Relaxed surfaces of Ba3IrO6 (C2/m)

Miller indices refer to the conventional cell with roughly a = 10.5 Å, b = 6.1 Å, c = 6.3 Å, beta = 123.3°. A slab's termination, or an adsorbate's site, needn't be the most stable one. Unless it was free, the lattice is the bulk crystal's, which may come from another functional.

A (11-1) slab (18 Ba, 6 Ir and 36 O atoms), relaxed in r2SCAN with the first 22 atoms held:
60
Lattice="8.7696 0 0 0.391 8.7625 0 0 0 28.9317" pbc="T T F"
O 8.835 2.921 12.277
O 4.646 7.302 12.277
O 2.423 4.281 12.594
O 7.003 8.662 12.594
Ba 0.352 0.376 12.662
Ir 4.736 0.376 12.662
O 2.861 0.851 12.73
Ir 0.547 4.757 12.662
Ba 4.932 4.757 12.662
O 7.441 5.232 12.73
O 5.218 2.211 13.046
O 1.029 6.593 13.046
O 0.534 4.366 14.558
O 5.114 8.747 14.558
Ba 2.661 2.582 14.788
Ba 7.242 6.963 14.788
Ba 7.182 2.739 14.912
Ba 2.993 7.12 14.912
O 0.54 0.955 15.143
O 5.121 5.336 15.143
O 4.626 3.109 16.654
O 0.437 7.49 16.654
O 0.619 7.297 7.969
Ba 4.608 0.323 8.093
Ba 0.401 4.738 8.179
O 7.143 0.451 8.289
Ir 0.239 0.312 8.52
O 2.138 0.306 8.633
O 0.332 2.223 8.729
O 4.725 2.839 8.859
Ir 4.815 4.725 8.94
O 2.916 4.779 8.94
O 4.899 6.632 9.011
O 6.712 4.656 9.086
O 0.432 8.7 10.313
Ba 6.91 2.327 10.399
Ba 2.498 2.507 10.468
Ba 2.648 6.932 10.46
Ba 7.095 6.943 10.56
O 4.763 0.682 10.746
O 0.558 5.162 10.763
O 2.457 0.058 16.927
Ir 0.588 0.578 17.047
Ba 4.991 0.561 17.039
O 6.961 4.468 16.953
Ir 5.1 4.959 17.046
Ba 0.73 4.886 17.081
O 3.224 5.454 17.068
O 7.492 1.078 17.174
O 1.15 2.39 17.347
O 5.617 6.793 17.43
O 0.634 0.192 18.937
O 5.013 4.622 18.945
Ba 3.115 7.194 18.989
Ba 7.8 7.296 19.041
Ba 3.115 2.857 19.103
Ba 7.027 2.866 19.118
O 4.949 1.301 19.444
O 8.705 4.898 19.636
O 1.142 5.744 19.605

A (110) slab (18 Ba, 6 Ir and 36 O atoms), relaxed in r2SCAN with the first 22 atoms held:
60
Lattice="6.3241 0 0 0.5422 10.656 0 0 0 30.7738" pbc="T T F"
Ba 0.542 3.728 12.891
Ba 3.975 9.056 12.891
O 4.996 2.386 13.998
O 2.105 7.714 13.998
Ba 0.312 0.136 14.096
Ba 3.745 5.464 14.096
O 3.036 0.503 14.351
O 6.469 5.831 14.351
O 2.413 3.161 14.536
O 5.846 8.489 14.536
Ir 3.704 1.996 15.387
Ir 0.813 7.324 15.387
O 4.996 0.831 16.237
O 2.105 6.159 16.237
O 4.372 3.49 16.423
O 1.481 8.818 16.423
Ba 0.772 3.857 16.678
Ba 4.205 9.185 16.678
O 2.413 1.607 16.776
O 5.846 6.935 16.776
Ba 0.542 0.264 17.883
Ba 3.975 5.592 17.883
Ba 4.079 1.512 8.313
O 5.015 6.079 9.047
O 6.187 10.127 9.043
O 1.984 0.592 9.26
O 3.375 3.8 9.321
Ba 0.675 4.277 9.326
Ba 3.657 8.592 9.265
O 2.272 6.391 9.474
O 5.869 1.977 9.9
Ir 3.753 5.451 10.296
Ir 0.403 0.279 10.41
O 1.886 9.33 11.008
O 5.155 4.605 11.322
O 4.121 7.063 11.38
O 2.421 4.861 11.648
Ba 0.72 7.202 11.687
O 5.813 10.509 11.662
O 1.245 1.276 11.843
Ba 3.699 2.105 11.76
O 3.273 8.045 18.93
Ba 0.818 7.215 19.014
Ba 3.797 2.118 19.087
O 2.096 4.46 19.126
O 5.571 9.468 19.113
O 0.396 2.257 19.394
O 5.686 4.715 19.451
O 3.173 10.646 19.766
Ir 4.114 9.041 20.364
Ir 0.764 3.87 20.478
O 4.971 7.343 20.874
O 2.245 2.929 21.3
Ba 3.842 5.043 21.448
Ba 0.859 0.728 21.508
O 1.142 5.521 21.453
O 2.532 8.728 21.513
O 5.826 3.241 21.727
O 5.195 9.849 21.732
Ba 0.438 7.808 22.461

A (001) slab (12 Ba, 4 Ir and 24 O atoms), relaxed in r2SCAN with the first 18 atoms held:
40
Lattice="6.0755 0 0 0 10.4914 0 0 0 26.3541" pbc="T T F"
O 1.363 1.088 11.356
O 4.712 1.088 11.356
O 1.675 6.334 11.356
O 4.401 6.334 11.356
Ba 0 3.487 11.737
Ba 3.038 8.733 11.737
O 3.038 4.079 12.098
O 0 9.325 12.098
Ba 3.038 1.725 13.177
Ba 0 6.97 13.177
O 0 4.616 14.256
O 3.038 9.862 14.256
Ba 3.038 5.208 14.617
Ba 0 10.453 14.617
O 1.363 2.362 14.998
O 4.712 2.362 14.998
O 1.675 7.607 14.998
O 4.401 7.607 14.998
Ba 3.038 8.692 8.079
O 0 1.092 9.011
O 3.038 6.503 8.998
Ba 3.038 1.985 9.481
Ba 0 6.591 9.452
O 1.646 4.205 9.727
O 4.429 4.205 9.727
O 1.383 9.312 9.67
O 4.692 9.312 9.67
Ir 3.038 5.239 10.52
Ir 0 10.473 10.499
Ir 0 3.456 15.834
Ir 3.038 8.714 15.856
O 1.392 4.491 16.627
O 4.684 4.491 16.627
O 1.654 9.875 16.684
O 4.421 9.875 16.684
Ba 3.038 2.104 16.903
Ba 0 6.709 16.873
O 3.038 7.603 17.344
O 0 2.192 17.357
Ba 0 0.003 18.274
